Relaxed crystal structures

Li2BeSi (F-43m), relaxed in PBE:
{"group": "F-43m", "cell": {"a": 5.729}, "sites": [["Li", "4a", 0, 0, 0], ["Li", "4c", 0.25, 0.25, 0.25], ["Be", "4b", 0.5, 0.5, 0.5], ["Si", "4d", 0.75, 0.75, 0.75]]}

Li2BeB (F-43m), relaxed in PBE:
{"group": "F-43m", "cell": {"a": 5.171}, "sites": [["Li", "4a", 0, 0, 0], ["Li", "4c", 0.25, 0.25, 0.25], ["Be", "4b", 0.5, 0.5, 0.5], ["B", "4d", 0.75, 0.75, 0.75]]}

Li2BeAl (F-43m), relaxed in PBE:
{"group": "F-43m", "cell": {"a": 5.95}, "sites": [["Li", "4a", 0, 0, 0], ["Li", "4c", 0.25, 0.25, 0.25], ["Be", "4b", 0.5, 0.5, 0.5], ["Al", "4d", 0.75, 0.75, 0.75]]}
